Relaxed point defects in SrBe2P2 (I4/mmm)

Each is one defect in a periodic cell, named by the atoms that it adds and removes. Nearby atoms may have rearranged, and its site needn't be the most stable one. Unless it was free, the lattice is the bulk crystal's, which may come from another functional.

P in place of one Be atom (Be23P25Sr12, charge +1), loosely relaxed in r2SCAN+rVV10:
60
Lattice="7.3302 -7.3302 0 9.1628 1.8325 -6.2121 9.1628 1.8325 6.2121" pbc="T T T"
P 11.013 -0.021 -4.397
P 14.598 -3.664 -4.349
Be 9.166 -0.042 -3.178
Be 14.568 -5.595 -3.107
P 16.497 -3.662 -3.106
Be 20.199 -3.662 -3.052
Be 10.988 -1.843 -3.108
Be 14.565 -1.737 -3.091
Be 12.833 0.004 -3.108
Be 11.088 1.733 -3.124
Be 12.791 -3.664 -3.037
P 9.156 -1.82 -1.853
P 9.165 1.763 -1.865
P 16.497 1.83 -1.855
P 9.166 -5.501 -1.834
P 12.817 -5.503 -1.815
P 5.497 -1.826 -1.843
P 12.809 -1.817 -1.817
P 16.494 -1.77 -1.837
P 20.171 -1.829 -1.82
P 12.837 1.832 -1.827
Sr 7.352 -3.657 -0.09
Sr 10.974 -3.655 -0.018
Sr 21.994 -3.673 -0.026
Sr 3.668 -0.001 -0.026
Sr 7.325 0.02 0.025
Sr 11.007 0.015 0.015
Sr 14.653 0.007 0.024
Sr 18.349 -0.015 0.016
Sr 14.642 -3.665 0.079
Sr 18.354 -3.659 0.088
P 9.217 -5.496 1.836
P 16.5 -5.484 1.829
P 5.499 -1.822 1.823
P 9.166 -1.817 1.817
P 12.819 -1.835 1.842
P 16.49 -1.829 1.831
P 12.836 1.832 1.841
P 16.489 1.82 1.811
P 12.821 -5.494 1.854
P 20.173 -1.841 1.85
Be 14.672 -5.484 3.105
Be 12.834 -3.66 3.116
Be 16.497 -3.661 3.104
Be 20.155 -3.677 3.112
Be 9.258 -3.564 3.106
Be 7.334 -1.787 3.05
Be 11.003 -1.824 3.105
Be 14.655 -1.823 3.107
Be 18.323 -1.837 3.105
Be 5.501 0.005 3.105
Be 9.168 0.008 3.093
Be 12.827 -0.002 3.104
Be 16.483 -0.004 3.098
Be 11.005 1.828 3.102
Be 14.656 1.827 3.104
P 14.673 -3.657 4.38
P 10.993 -0.007 4.366
Sr 9.169 1.819 6.132
Sr 12.824 -1.824 6.197

P in place of one Be atom (Be23P25Sr12, charge +2, atomic moments summing to 0.5 μB), relaxed in r2SCAN+rVV10:
60
Lattice="7.3302 -7.3302 0 9.1628 1.8325 -6.2121 9.1628 1.8325 6.2121" pbc="T T T"
P 11.019 0 -4.404
P 14.665 -3.659 -4.345
Be 9.17 -0.001 -3.204
Be 14.561 -5.597 -3.108
Be 11.011 -5.498 -3.095
P 16.498 -3.66 -3.108
Be 9.19 -3.638 -3.107
Be 11.012 -1.816 -3.107
Be 14.559 -1.73 -3.101
Be 12.831 0.003 -3.107
Be 11.098 1.731 -3.113
Be 14.644 1.816 -3.107
Be 12.827 -3.658 -3.011
Be 20.164 -3.669 -3.015
P 16.499 -5.493 -1.869
P 5.505 -1.828 -1.853
P 9.169 -1.768 -1.861
P 16.494 -1.839 -1.855
P 16.488 1.769 -1.86
P 9.173 -5.482 -1.836
P 12.836 -5.507 -1.807
P 12.827 -1.809 -1.81
P 20.155 -1.826 -1.809
P 12.829 1.817 -1.813
Sr 7.335 -3.629 -0.131
Sr 3.671 -0.013 -0.055
Sr 21.985 -3.691 -0.043
Sr 11.002 -3.637 -0.043
Sr 7.3 0.002 0.041
Sr 11.025 0.003 0.049
Sr 18.363 0.004 0.04
Sr 14.613 -3.667 0.122
Sr 18.372 -3.663 0.129
Sr 14.637 0.005 0.053
P 16.481 -5.497 1.838
P 5.483 -1.832 1.811
P 9.17 -1.835 1.805
P 12.82 -1.837 1.849
P 16.508 -1.822 1.833
P 16.484 1.84 1.803
P 9.156 -5.496 1.854
P 12.765 -5.504 1.859
P 20.222 -1.826 1.859
P 12.833 1.841 1.851
Be 7.327 -1.827 3.013
Be 14.639 -5.52 3.105
Be 12.814 -3.666 3.117
Be 16.497 -3.661 3.105
Be 9.266 -3.562 3.105
Be 11.001 -1.828 3.105
Be 14.66 -1.828 3.103
Be 9.163 -0.014 3.093
Be 12.829 0 3.104
Be 16.492 0.016 3.092
Be 11.001 1.833 3.107
Be 14.658 1.83 3.104
P 14.661 -3.679 4.372
P 10.993 -0.009 4.36
Sr 9.166 1.792 6.088
Sr 12.825 -1.812 6.162

Sr in place of one P atom (Be24P23Sr13, charge +3), loosely relaxed in r2SCAN+rVV10:
60
Lattice="7.3302 -7.3302 0 9.1628 1.8325 -6.2121 9.1628 1.8325 6.2121" pbc="T T T"
P 14.588 -3.591 -4.557
P 11.053 -0.057 -4.56
P 11.085 -3.571 -4.225
P 14.571 -0.089 -4.226
Be 14.627 -5.48 -3.576
Be 16.474 -3.626 -3.577
Be 9.163 -0.055 -3.588
Be 11.058 1.831 -3.589
Be 11.162 -5.45 -3.062
Be 20.042 -3.68 -3.067
Be 9.205 -3.501 -3.065
Be 18.316 -1.951 -3.06
Be 7.348 -1.715 -3.068
Be 16.448 -0.165 -3.062
Be 5.618 0.011 -3.061
Be 14.499 1.791 -3.067
Be 12.944 -3.642 -3.032
Be 14.639 -1.947 -3.033
Be 11.022 -1.721 -3.032
Be 12.719 -0.026 -3.034
P 9.226 -5.44 -1.915
P 16.437 1.773 -1.915
P 13.234 -5.494 -1.811
P 16.491 -2.237 -1.811
P 20.132 -1.869 -1.783
P 5.536 -1.806 -1.784
P 12.832 -1.834 -1.761
P 9.174 -1.418 -1.819
P 12.418 1.822 -1.82
Sr 9.187 1.817 -1.344
Sr 7.338 -3.678 -0.101
Sr 10.981 -3.681 -0.097
Sr 22.004 -3.669 -0.099
Sr 3.657 0.012 -0.123
Sr 14.68 0.013 -0.098
Sr 18.312 0.006 -0.121
Sr 14.474 -3.476 0.352
Sr 18.535 -3.449 0.392
Sr 7.12 -0.209 0.388
Sr 11.195 -0.198 0.362
P 16.49 -5.493 1.677
P 9.204 -5.445 1.655
P 16.441 1.792 1.652
P 12.705 -5.532 1.89
P 9.124 -1.944 1.892
P 16.53 -1.709 1.89
P 12.941 1.874 1.891
P 12.826 -1.83 2
Be 14.616 -5.535 3.034
Be 16.532 -3.62 3.035
Be 9.129 -0.037 3.038
Be 11.035 1.868 3.037
Be 12.795 -3.707 3.182
Be 10.955 -1.871 3.18
Be 14.704 -1.798 3.181
Be 12.869 0.042 3.179
P 14.73 -3.734 4.301
P 10.937 0.061 4.299
Sr 12.825 -1.83 6.127
Sr 16.498 -5.496 6.156

Sr in place of one P atom (Be24P23Sr13, charge +5), relaxed in r2SCAN+rVV10:
60
Lattice="7.3302 -7.3302 0 9.1628 1.8325 -6.2121 9.1628 1.8325 6.2121" pbc="T T T"
P 14.645 -3.648 -4.391
P 11.015 -0.017 -4.395
Be 14.12 -5.489 -3.57
Be 16.486 -3.123 -3.571
Be 9.179 -0.524 -3.564
Be 11.522 1.819 -3.564
Be 11.1 -5.45 -3.094
Be 9.208 -3.559 -3.098
Be 16.448 -0.103 -3.093
Be 14.556 1.789 -3.098
Be 12.864 -3.587 -2.964
Be 20.124 -3.615 -3.022
Be 14.584 -1.867 -2.964
Be 18.384 -1.874 -3.014
Be 7.283 -1.797 -3.022
Be 11.074 -1.797 -2.966
Be 5.541 -0.057 -3.015
Be 12.795 -0.076 -2.965
P 9.208 -5.462 -1.917
Sr 16.485 -5.485 -1.918
P 16.459 1.789 -1.917
P 13.081 -5.498 -1.762
P 16.496 -2.085 -1.761
P 5.502 -1.839 -1.77
P 20.166 -1.833 -1.769
P 9.168 -1.577 -1.768
P 12.574 1.83 -1.768
P 12.831 -1.834 -1.679
Sr 7.341 -3.664 -0.227
Sr 21.998 -3.69 -0.228
Sr 3.671 0.003 -0.225
Sr 18.315 0.009 -0.226
Sr 10.977 -3.687 -0.008
Sr 14.687 0.029 -0.009
Sr 14.51 -3.514 0.341
Sr 11.139 -0.14 0.322
Sr 18.503 -3.496 0.352
Sr 7.153 -0.183 0.357
P 9.164 1.832 1.611
P 9.152 -5.513 1.807
P 16.511 1.846 1.808
P 12.717 -5.525 1.876
P 9.128 -1.944 1.878
P 16.523 -1.721 1.877
P 12.941 1.871 1.877
P 5.407 -1.925 1.956
P 12.822 -1.824 1.965
P 20.251 -1.739 1.954
Be 14.644 -5.524 3.007
Be 16.52 -3.648 3.007
Be 9.136 -0.026 3.015
Be 11.023 1.862 3.014
Be 12.814 -3.681 3.158
Be 10.974 -1.848 3.159
Be 14.678 -1.817 3.158
Be 12.846 0.024 3.158
P 14.724 -3.728 4.304
P 10.939 0.061 4.311
Sr 9.156 1.827 6.148
Sr 12.835 -1.823 6.171

Sr in place of one P atom (Be24P23Sr13, charge +4, atomic moments summing to 0.4 μB), loosely relaxed in r2SCAN+rVV10:
60
Lattice="7.3302 -7.3302 0 9.1628 1.8325 -6.2121 9.1628 1.8325 6.2121" pbc="T T T"
P 14.619 -3.62 -4.453
P 11.027 -0.03 -4.427
Be 14.185 -5.479 -3.58
Be 16.476 -3.186 -3.579
Be 9.175 -0.482 -3.564
Be 11.481 1.821 -3.563
Be 11.105 -5.458 -3.077
Be 9.195 -3.562 -3.083
Be 16.456 -0.109 -3.078
Be 14.561 1.801 -3.082
Be 12.875 -3.61 -2.991
Be 20.119 -3.634 -3.023
Be 14.607 -1.877 -2.99
Be 18.364 -1.885 -3.022
Be 7.301 -1.791 -3.023
Be 11.055 -1.791 -2.98
Be 12.789 -0.058 -2.98
Be 5.551 -0.035 -3.024
P 9.197 -5.472 -1.921
P 16.471 1.798 -1.922
P 13.1 -5.498 -1.76
Sr 16.49 -5.49 -1.843
P 16.495 -2.102 -1.76
P 5.504 -1.834 -1.773
P 20.163 -1.838 -1.772
P 9.169 -1.57 -1.759
P 12.568 1.828 -1.758
P 12.836 -1.839 -1.708
Sr 7.327 -3.675 -0.179
Sr 22.007 -3.661 -0.178
Sr 3.658 0.007 -0.195
Sr 18.313 0.009 -0.193
Sr 10.963 -3.688 -0.04
Sr 14.689 0.029 -0.04
Sr 14.524 -3.521 0.343
Sr 11.134 -0.14 0.326
Sr 18.499 -3.494 0.37
Sr 7.162 -0.178 0.37
P 9.164 1.832 1.595
P 9.172 -5.498 1.775
P 16.493 1.825 1.774
P 12.714 -5.522 1.877
P 9.129 -1.945 1.885
P 16.517 -1.716 1.877
P 12.94 1.869 1.885
P 5.414 -1.911 1.968
P 12.82 -1.823 1.968
P 20.238 -1.746 1.968
Be 14.643 -5.522 3
Be 16.518 -3.645 3
Be 9.143 -0.028 3.011
Be 11.023 1.855 3.012
Be 12.814 -3.684 3.164
Be 10.97 -1.85 3.165
Be 14.68 -1.816 3.165
Be 12.847 0.027 3.164
P 14.729 -3.733 4.296
P 10.935 0.062 4.306
Sr 16.489 -5.494 6.166
Sr 12.821 -1.818 6.163

Be in place of one P atom (Be25P23Sr12, charge +1), loosely relaxed in r2SCAN+rVV10:
60
Lattice="7.3302 -7.3302 0 9.1628 1.8325 -6.2121 9.1628 1.8325 6.2121" pbc="T T T"
P 14.879 -3.884 -4.138
P 10.687 0.31 -4.011
Be 14.53 -5.823 -3.047
Be 12.883 -3.705 -3.049
Be 16.82 -3.534 -3.049
Be 14.7 -1.888 -3.048
Be 10.929 -1.765 -3.014
Be 8.778 -0.227 -3.044
Be 12.761 0.067 -3.013
Be 11.225 2.219 -3.044
Be 9.294 1.704 -2.588
P 9.147 -5.521 -1.852
P 16.516 1.849 -1.851
P 12.787 -5.558 -1.796
P 5.465 -1.87 -1.812
P 9.087 -1.914 -1.783
P 12.821 -1.828 -1.832
P 16.555 -1.792 -1.797
P 20.195 -1.797 -1.814
P 12.912 1.909 -1.784
Sr 14.685 -3.688 -0.052
Sr 11.02 -3.661 -0.025
Sr 18.396 -3.613 0.003
Sr 7.272 -0.06 0.005
Sr 3.624 0.015 0.043
Sr 10.995 0.017 -0.029
Sr 14.628 -0.04 -0.03
Sr 18.335 0.04 0.042
Sr 7.339 -3.695 0.078
Sr 22.007 -3.657 0.078
P 12.872 -5.496 1.83
P 9.315 -5.321 1.787
P 16.493 -1.875 1.829
P 9.157 -1.782 1.842
P 12.821 -1.826 1.843
P 16.318 1.683 1.787
P 9.164 1.833 1.757
P 12.781 1.839 1.843
P 5.406 -1.885 1.87
P 20.21 -1.741 1.871
Be 14.682 -5.5 3.077
Be 11.113 -5.408 3.104
Be 12.854 -3.659 3.112
Be 16.497 -3.685 3.077
Be 20.13 -3.665 3.119
Be 9.23 -3.56 3.114
Be 14.655 -1.858 3.111
Be 18.311 -1.874 3.116
Be 7.33 -1.804 3.119
Be 11 -1.81 3.126
Be 16.405 -0.116 3.104
Be 5.54 0.015 3.114
Be 9.17 0.026 3.091
Be 12.807 -0.004 3.126
Be 10.972 1.827 3.09
Be 14.556 1.767 3.116
P 14.677 -3.681 4.382
P 10.99 0.008 4.41
Sr 16.486 -5.479 6.175
Sr 12.844 -1.866 6.165

Be in place of one P atom (Be25P23Sr12, charge +3), loosely relaxed in r2SCAN+rVV10:
60
Lattice="7.3302 -7.3302 0 9.1628 1.8325 -6.2121 9.1628 1.8325 6.2121" pbc="T T T"
P 14.785 -3.786 -4.281
P 10.922 0.074 -4.313
Be 16.458 -5.435 -3.742
Be 11.04 -5.467 -3.101
Be 9.203 -3.615 -3.095
Be 16.463 -0.042 -3.104
Be 14.613 1.792 -3.099
Be 14.465 -5.506 -2.997
Be 12.842 -3.683 -3.022
Be 20.133 -3.721 -3.025
Be 16.497 -3.447 -2.999
Be 7.385 -1.804 -3.03
Be 11.003 -1.819 -3.038
Be 14.677 -1.843 -3.02
Be 18.287 -1.845 -3.016
Be 9.199 -0.135 -3.011
Be 5.515 0.039 -3.02
Be 12.816 -0.01 -3.038
Be 11.149 1.79 -3.012
P 9.196 -5.467 -1.88
P 16.463 1.801 -1.884
P 20.141 -1.862 -1.819
P 5.529 -1.813 -1.819
P 12.839 -1.845 -1.805
P 12.844 -5.492 -1.707
P 9.192 -1.795 -1.728
P 16.487 -1.841 -1.703
P 12.798 1.8 -1.726
Sr 7.311 -3.709 0.007
Sr 10.969 -3.682 0.038
Sr 22.019 -3.647 0.015
Sr 3.61 -0.019 0.01
Sr 14.686 0.034 0.045
Sr 18.336 0.03 0.021
Sr 14.599 -3.619 0.115
Sr 18.398 -3.595 0.112
Sr 7.278 -0.055 0.108
Sr 11.038 -0.051 0.113
P 16.49 -5.491 1.754
P 9.032 -5.619 1.927
P 12.741 -5.538 1.862
P 5.439 -1.903 1.87
P 9.127 -1.913 1.863
P 12.828 -1.831 1.855
P 20.23 -1.774 1.871
P 16.532 -1.747 1.863
P 12.907 1.868 1.865
P 16.612 1.961 1.919
Be 14.609 -5.511 3.049
Be 12.792 -3.68 3.106
Be 16.508 -3.614 3.05
Be 10.989 -1.875 3.107
Be 14.676 -1.796 3.109
Be 9.155 -0.041 3.057
Be 12.871 0.007 3.109
Be 11.037 1.842 3.059
P 14.653 -3.659 4.319
P 11.007 -0.015 4.318
Sr 16.496 -5.473 5.761
Sr 12.837 -1.83 6.154

Be in place of one P atom (Be25P23Sr12, charge +5), loosely relaxed in r2SCAN+rVV10:
60
Lattice="7.3302 -7.3302 0 9.1628 1.8325 -6.2121 9.1628 1.8325 6.2121" pbc="T T T"
P 11.004 -0.007 -4.293
P 18.115 -3.876 -4.241
P 14.755 -3.756 -4.214
P 7.542 0.214 -4.242
Be 16.336 -5.337 -3.884
Be 11.02 -5.459 -3.109
Be 14.252 -5.467 -3.091
Be 9.218 -3.618 -3.125
Be 16.466 -3.253 -3.092
Be 9.281 -0.276 -3.127
Be 16.456 -0.023 -3.109
Be 11.274 1.715 -3.127
Be 14.616 1.778 -3.125
Be 12.789 -3.657 -2.962
Be 20.13 -3.738 -3.001
Be 11.063 -1.855 -3.006
Be 7.404 -1.802 -3.003
Be 14.654 -1.793 -2.959
Be 18.299 -1.813 -2.982
Be 12.852 -0.068 -3.006
Be 5.481 0.029 -2.983
P 9.194 -5.459 -1.877
P 16.457 1.803 -1.877
P 20.132 -1.878 -1.821
P 5.545 -1.804 -1.819
P 12.824 -5.493 -1.677
P 12.854 -1.859 -1.742
P 9.214 -1.781 -1.728
P 16.491 -1.827 -1.675
P 12.778 1.78 -1.73
Sr 7.323 -3.688 -0.06
Sr 22.014 -3.649 -0.057
Sr 3.631 -0.043 -0.018
Sr 18.369 0.031 -0.017
Sr 10.99 -3.667 0.059
Sr 14.667 0.016 0.06
Sr 14.593 -3.608 0.17
Sr 18.404 -3.582 0.151
Sr 7.258 -0.067 0.15
Sr 11.062 -0.07 0.18
P 16.487 -5.489 1.762
P 12.715 -5.541 1.867
P 5.447 -1.92 1.874
P 9.125 -1.932 1.866
P 12.828 -1.83 1.877
P 20.246 -1.78 1.874
P 16.537 -1.719 1.867
P 12.929 1.872 1.866
Be 14.601 -5.501 3.057
Be 12.784 -3.677 3.11
Be 16.498 -3.603 3.058
Be 10.989 -1.882 3.109
Be 14.674 -1.786 3.111
Be 9.146 -0.062 3.058
Be 12.879 0.009 3.109
Be 11.06 1.851 3.058
P 14.646 -3.649 4.329
P 11.012 -0.015 4.318
Sr 9.18 1.817 5.693
Sr 12.834 -1.847 6.119

Be in place of one P atom (Be25P23Sr12, charge -1), loosely relaxed in r2SCAN+rVV10:
60
Lattice="7.3302 -7.3302 0 9.1628 1.8325 -6.2121 9.1628 1.8325 6.2121" pbc="T T T"
Sr 9.187 1.822 -6.039
P 14.611 -3.615 -4.434
P 10.738 0.259 -3.938
Be 14.778 -5.542 -3.154
Be 16.539 -3.78 -3.154
Be 12.822 -3.655 -3.147
Be 14.652 -1.826 -3.146
Be 10.927 -1.813 -3.016
Be 12.81 0.07 -3.016
Be 8.84 -0.211 -2.938
Be 11.21 2.156 -2.938
Be 9.374 1.624 -2.206
P 12.855 -5.502 -1.883
P 16.499 -1.859 -1.882
P 9.155 -5.552 -1.849
P 9.085 -2.01 -1.797
P 5.48 -1.85 -1.845
P 12.835 -1.838 -1.839
P 20.176 -1.813 -1.845
P 16.549 1.843 -1.847
P 13.008 1.911 -1.796
Sr 10.959 0.031 -0.175
Sr 14.712 -3.721 -0.097
Sr 18.349 -3.678 -0.067
Sr 7.356 -0.015 -0.067
Sr 11.022 -3.648 -0.015
Sr 3.662 0.04 0.013
Sr 14.648 -0.023 -0.013
Sr 18.291 -0.007 0.015
Sr 7.322 -3.708 0.062
Sr 22.027 -3.651 0.062
P 12.869 -5.47 1.808
P 16.493 -5.495 1.789
P 9.241 -5.402 1.812
P 16.468 -1.872 1.808
P 5.434 -1.793 1.833
P 9.163 -1.782 1.831
P 12.82 -1.823 1.827
P 20.12 -1.766 1.833
P 12.779 1.833 1.832
P 16.4 1.757 1.811
Be 14.697 -5.495 3.087
Be 11.086 -5.441 3.089
Be 12.855 -3.652 3.096
Be 16.493 -3.7 3.088
Be 20.14 -3.666 3.097
Be 9.18 -3.606 3.084
Be 14.649 -1.859 3.096
Be 18.289 -1.923 3.094
Be 7.333 -1.813 3.099
Be 10.999 -1.815 3.111
Be 16.438 -0.088 3.089
Be 5.59 0.039 3.094
Be 9.191 0.027 3.098
Be 12.812 -0.003 3.112
Be 10.97 1.806 3.099
Be 14.603 1.817 3.085
P 14.676 -3.679 4.372
P 11.003 -0.007 4.417
Sr 12.823 -1.831 6.173

Be in place of one P atom (Be25P23Sr12, charge -3), relaxed in r2SCAN+rVV10:
60
Lattice="7.3302 -7.3302 0 9.1628 1.8325 -6.2121 9.1628 1.8325 6.2121" pbc="T T T"
Sr 9.157 1.83 -6.04
P 14.622 -3.624 -4.395
P 11.017 -0.02 -4.387
Be 12.805 -3.682 -3.148
Be 10.971 -1.851 -3.135
Be 14.679 -1.808 -3.149
Be 12.848 0.025 -3.136
Be 14.797 -5.478 -2.986
Be 16.475 -3.8 -2.987
Be 9.178 0.133 -2.99
Be 10.863 1.818 -2.991
P 12.769 -5.503 -1.875
P 9.16 -1.907 -1.863
P 5.496 -1.838 -1.857
P 12.832 -1.834 -1.877
P 16.499 -1.772 -1.875
P 20.165 -1.828 -1.857
P 12.903 1.837 -1.866
P 9.137 -5.541 -1.817
Be 9.171 1.827 -1.778
P 16.538 1.862 -1.819
Sr 10.941 0.045 -0.152
Sr 14.702 -3.707 -0.128
Sr 18.292 -3.685 -0.136
Sr 7.348 0.036 -0.136
Sr 11.029 -3.631 -0.016
Sr 14.637 -0.036 -0.016
Sr 7.349 -3.672 0.051
Sr 22.005 -3.683 0.053
Sr 3.67 0.011 0.065
Sr 18.308 0.011 0.066
P 9.183 -5.464 1.831
P 12.862 -5.478 1.831
P 16.477 -1.864 1.832
P 20.115 -1.86 1.82
P 5.526 -1.788 1.82
P 9.18 -1.79 1.823
P 12.829 -1.831 1.828
P 9.164 1.833 1.843
P 12.787 1.817 1.826
P 16.46 1.816 1.833
Be 11.009 -5.503 3.081
Be 14.7 -5.489 3.118
Be 12.843 -3.66 3.096
Be 16.488 -3.703 3.118
Be 20.112 -3.69 3.104
Be 9.154 -3.645 3.074
Be 18.304 -1.894 3.113
Be 7.357 -1.784 3.103
Be 11.002 -1.821 3.096
Be 14.658 -1.845 3.096
Be 5.561 0.024 3.112
Be 9.186 0.03 3.109
Be 12.818 -0.006 3.098
Be 16.501 -0.012 3.081
Be 10.967 1.81 3.11
Be 14.642 1.843 3.076
P 14.66 -3.661 4.386
P 11.008 -0.012 4.39
Sr 12.845 -1.837 6.201

Be in place of one P atom (Be25P23Sr12, charge +2, atomic moments summing to 0.6 μB), loosely relaxed in r2SCAN+rVV10:
60
Lattice="7.3302 -7.3302 0 9.1628 1.8325 -6.2121 9.1628 1.8325 6.2121" pbc="T T T"
P 14.842 -3.846 -4.196
P 10.74 0.255 -4.092
Be 14.484 -5.732 -3.075
Be 10.981 -5.488 -3.1
Be 16.728 -3.489 -3.075
Be 8.865 -0.289 -3.084
Be 16.484 0.015 -3.099
Be 11.284 2.131 -3.084
Be 12.873 -3.689 -3.044
Be 14.687 -1.876 -3.044
Be 10.949 -1.783 -3.013
Be 12.78 0.047 -3.014
Be 9.286 1.709 -2.734
P 9.16 -5.508 -1.853
P 16.504 1.836 -1.853
P 12.812 -5.537 -1.78
P 5.467 -1.865 -1.799
P 9.108 -1.892 -1.764
P 12.825 -1.828 -1.818
P 16.535 -1.818 -1.781
P 20.19 -1.799 -1.799
P 12.888 1.887 -1.764
Sr 7.3 -3.682 0.047
Sr 14.663 -3.668 0.001
Sr 11.019 -3.643 -0.007
Sr 18.387 -3.604 0.04
Sr 22.012 -3.64 0.048
Sr 7.267 -0.061 0.039
Sr 3.645 -0.009 0.016
Sr 11.004 -0.009 0.01
Sr 14.641 -0.021 -0.008
Sr 18.33 0.029 0.015
P 12.841 -5.5 1.84
P 16.493 -5.496 1.753
P 9.271 -5.373 1.832
P 12.822 -1.825 1.85
P 16.496 -1.846 1.84
P 16.368 1.725 1.832
P 5.414 -1.884 1.875
P 9.149 -1.816 1.85
P 20.211 -1.746 1.875
P 12.814 1.847 1.85
Be 14.671 -5.5 3.076
Be 11.098 -5.419 3.144
Be 12.845 -3.657 3.119
Be 16.496 -3.675 3.076
Be 9.219 -3.581 3.149
Be 18.319 -1.863 3.109
Be 11 -1.819 3.126
Be 14.653 -1.849 3.119
Be 16.415 -0.102 3.143
Be 5.529 0.007 3.11
Be 9.166 0.014 3.086
Be 12.816 -0.003 3.126
Be 10.983 1.83 3.086
Be 14.577 1.777 3.151
P 14.676 -3.681 4.374
P 10.986 0.01 4.392
Sr 16.471 -5.481 6.125
Sr 12.853 -1.845 6.182

Be in place of one P atom (Be25P23Sr12, charge +4, atomic moments summing to 0.4 μB), loosely relaxed in r2SCAN+rVV10:
60
Lattice="7.3302 -7.3302 0 9.1628 1.8325 -6.2121 9.1628 1.8325 6.2121" pbc="T T T"
P 18.158 -3.824 -4.269
P 10.972 0.025 -4.309
P 7.489 0.172 -4.27
P 14.772 -3.774 -4.24
Be 16.38 -5.382 -3.766
Be 11.023 -5.465 -3.109
Be 14.33 -5.488 -3.054
Be 9.211 -3.617 -3.111
Be 16.487 -3.333 -3.054
Be 9.247 -0.204 -3.085
Be 16.463 -0.026 -3.108
Be 11.202 1.748 -3.083
Be 14.616 1.786 -3.111
Be 12.813 -3.666 -2.988
Be 20.131 -3.727 -3.013
Be 7.392 -1.803 -3.015
Be 11.039 -1.838 -3.025
Be 14.664 -1.816 -2.987
Be 18.3 -1.826 -3
Be 5.493 0.028 -2.999
Be 12.836 -0.043 -3.026
P 9.195 -5.461 -1.876
P 16.459 1.802 -1.876
P 12.848 -1.851 -1.771
P 20.14 -1.868 -1.818
P 5.535 -1.812 -1.818
P 12.828 -5.493 -1.691
P 9.206 -1.78 -1.736
P 16.492 -1.832 -1.69
P 12.78 1.788 -1.735
Sr 7.322 -3.682 -0.028
Sr 22.014 -3.655 -0.029
Sr 3.619 -0.042 -0.007
Sr 18.363 0.047 -0.007
Sr 10.977 -3.673 0.051
Sr 14.6 -3.605 0.14
Sr 18.401 -3.6 0.127
Sr 7.266 -0.075 0.128
Sr 11.062 -0.062 0.147
Sr 14.671 0.022 0.05
P 16.488 -5.491 1.753
P 12.73 -5.539 1.866
P 5.447 -1.912 1.873
P 9.129 -1.92 1.866
P 12.83 -1.832 1.867
P 20.24 -1.779 1.872
P 16.535 -1.733 1.866
P 12.917 1.868 1.867
Be 14.607 -5.508 3.055
Be 12.791 -3.679 3.111
Be 16.505 -3.61 3.055
Be 10.992 -1.875 3.11
Be 14.676 -1.794 3.112
Be 9.151 -0.05 3.06
Be 12.872 0.006 3.111
Be 11.047 1.846 3.06
P 14.655 -3.658 4.329
P 11.009 -0.012 4.32
Sr 9.181 1.813 5.747
Sr 12.826 -1.826 6.138

Be in place of one P atom (Be25P23Sr12, charge -2, atomic moments summing to 0.4 μB), relaxed in r2SCAN+rVV10:
60
Lattice="7.3302 -7.3302 0 9.1628 1.8325 -6.2121 9.1628 1.8325 6.2121" pbc="T T T"
Sr 9.169 1.828 -6.096
P 14.633 -3.635 -4.383
P 10.984 0.014 -4.337
Be 12.807 -3.679 -3.144
Be 10.972 -1.85 -3.127
Be 14.676 -1.81 -3.143
Be 12.847 0.025 -3.128
Be 14.748 -5.477 -2.977
Be 16.474 -3.751 -2.977
Be 9.16 0.054 -2.932
Be 10.943 1.837 -2.932
P 12.768 -5.499 -1.86
P 5.491 -1.842 -1.857
P 12.833 -1.836 -1.874
P 16.497 -1.771 -1.86
P 20.169 -1.824 -1.857
P 9.136 -5.545 -1.841
P 9.157 -1.927 -1.845
Be 9.171 1.826 -1.79
P 12.924 1.839 -1.846
P 16.542 1.861 -1.841
Sr 14.676 -3.679 -0.121
Sr 18.319 -3.674 -0.128
Sr 7.343 0.007 -0.128
Sr 10.979 0.016 -0.136
Sr 7.338 -3.686 0.047
Sr 11.008 -3.659 -0.006
Sr 22.015 -3.671 0.048
Sr 3.662 0.009 0.047
Sr 14.656 -0.01 -0.005
Sr 18.319 0.004 0.047
P 12.848 -5.481 1.821
P 16.491 -5.493 1.802
P 16.478 -1.851 1.821
P 5.515 -1.796 1.816
P 9.174 -1.798 1.816
P 12.827 -1.83 1.818
P 20.122 -1.848 1.815
P 12.797 1.823 1.817
P 9.162 -5.481 1.861
P 16.478 1.835 1.861
Be 11.014 -5.504 3.089
Be 14.683 -5.488 3.092
Be 12.839 -3.659 3.091
Be 16.485 -3.686 3.091
Be 20.12 -3.683 3.097
Be 9.156 -3.639 3.08
Be 18.305 -1.889 3.101
Be 7.351 -1.793 3.097
Be 11 -1.825 3.09
Be 14.656 -1.842 3.091
Be 5.556 0.022 3.1
Be 9.184 0.021 3.088
Be 12.822 -0.004 3.091
Be 16.501 -0.016 3.089
Be 10.976 1.813 3.088
Be 14.637 1.841 3.081
P 14.664 -3.667 4.369
P 11.005 -0.009 4.373
Sr 12.831 -1.834 6.207
